Relaxed structures: In0.125Ga0.875As/In0.0625Al0.4375Ga0.5As0.375P0.625 on In0.125Ga0.875As(001)

Each layer is strained to the substrate's lattice, and an alloy is one quasirandom cell.

Bulk In0.0625Al0.4375Ga0.5As0.375P0.625, strained in its (001) plane (7 Al, 6 As, 8 Ga, 1 In and 10 P atoms), relaxed in r2SCAN+rVV10:
32
Lattice="8.0681 0 0 0 8.0681 0 0 0 10.8095" pbc="T T T"
Al 0.044 0.044 0.674
Al 3.991 0.005 0.719
Ga 4.078 4.034 0.722
In 8.022 3.992 0.688
P 2.009 0.01 2.068
As 6.06 0.009 2.063
As 2.102 4.029 2.148
P 5.96 4.03 2.151
Al 6.039 6.021 3.439
Al 2.029 1.964 3.465
Al 6.032 2.051 3.45
Ga 2.023 6.105 3.453
P 8.057 2.026 4.738
P 8.058 6.043 4.739
P 4.039 2.011 4.761
P 4.038 6.058 4.762
Ga 4.085 0.005 6.048
Al 8.017 8.067 6.028
Ga 0.004 4.037 6.067
Ga 4.029 4.03 6.081
As 2.023 0.003 7.368
P 6.048 0.004 7.375
P 2.01 4.024 7.391
P 6.058 4.03 7.396
Al 6.082 2 8.708
Ga 1.996 2.051 8.742
Ga 2.034 6.007 8.707
Ga 6.04 6.065 8.677
P 8.066 1.927 10.035
As 8.066 6.136 10.046
As 4.045 2.023 10.119
As 4.042 6.046 10.122

A superlattice of the two layers (12 Al, 32 As, 30 Ga, 6 In and 16 P atoms), relaxed in r2SCAN:
96
Lattice="8.0681 0 0 0 8.0681 0 0 0 33.3369" pbc="T T T"
Ga 0.036 4.062 0.679
Ga 3.997 4.062 0.7
Ga 4.014 8.049 0.743
In 0.011 8.059 0.695
As 6.056 4.136 2.042
As 2.093 0.004 2.243
As 2.012 4.042 2.16
As 5.965 7.976 2.164
Ga 2.031 2.038 3.606
In 6.04 2.054 3.585
Ga 2.026 6.04 3.604
Ga 6.039 6.026 3.592
As 4.035 6.036 5.019
As 8.065 6.049 5.002
As 0.087 2.021 5.078
As 3.949 2.028 5.099
Ga 0.015 4.05 6.441
Ga 4.02 4.049 6.445
Ga 0.013 8.054 6.443
Ga 4.021 8.051 6.448
As 6.052 0 7.846
As 2.027 4.047 7.841
As 6.042 4.034 7.82
As 2.015 8.055 7.868
Ga 2.029 2.036 9.246
Ga 6.04 2.033 9.244
Ga 2.027 6.033 9.244
Ga 6.039 6.034 9.241
As 0.001 2.105 10.619
As 0.01 5.964 10.599
As 4.035 2.023 10.678
As 4.02 6.04 10.656
Ga 0.014 4.049 12.098
Ga 4.027 4.046 12.094
In 0.03 8.057 12.114
Ga 4.015 8.05 12.057
As 2.026 4.031 13.539
As 6.051 4.119 13.48
As 5.934 7.976 13.514
As 2.145 0.003 13.613
Ga 2.07 2.032 14.99
In 6.013 2.011 14.997
Ga 2.061 6.035 14.978
Ga 6.007 6.054 14.978
As 0.003 6.148 16.313
As 0.107 1.913 16.412
As 4.031 6.032 16.454
As 3.941 2.033 16.552
Ga 4.047 4.057 17.913
In 8.046 4.058 17.851
Al 0.065 8.039 17.865
Al 3.975 8.044 17.887
As 6.057 8.059 19.216
P 5.964 4.036 19.297
P 2.016 8.04 19.263
As 2.092 4.049 19.351
Al 2.026 1.956 20.625
Al 6.036 2.047 20.592
Al 6.033 6.014 20.606
Ga 2.029 6.101 20.665
P 4.044 2.01 21.911
P 8.053 2.022 21.891
P 8.049 6.041 21.912
P 4.048 6.053 21.947
Ga 4.089 0.008 23.21
Al 8.014 0 23.185
Ga 0.001 4.031 23.226
Ga 4.033 4.021 23.248
As 2.018 0.002 24.521
P 6.053 0.008 24.532
P 2.007 4.02 24.55
P 6.061 4.024 24.558
Ga 6.045 6.067 25.827
Ga 1.99 2.047 25.896
Al 6.087 1.997 25.862
Ga 2.028 6.007 25.865
P 8.061 1.929 27.193
As 8.061 6.135 27.211
As 4.048 2.015 27.255
As 4.046 6.055 27.266
Al 0.039 0.051 28.64
Ga 4.087 4.031 28.647
Al 3.996 0.011 28.677
In 8.011 3.989 28.665
P 2.011 0.024 30.016
As 6.057 0.017 30.036
As 2.126 4.02 30.068
P 5.931 4.027 30.112
Al 2.05 1.981 31.412
Al 6.008 2.058 31.428
Al 6.018 6.02 31.396
Ga 2.039 6.096 31.353
P 0.002 2.121 32.641
P 0.018 5.965 32.603
P 4.003 6.079 32.717
P 4.023 1.998 32.774
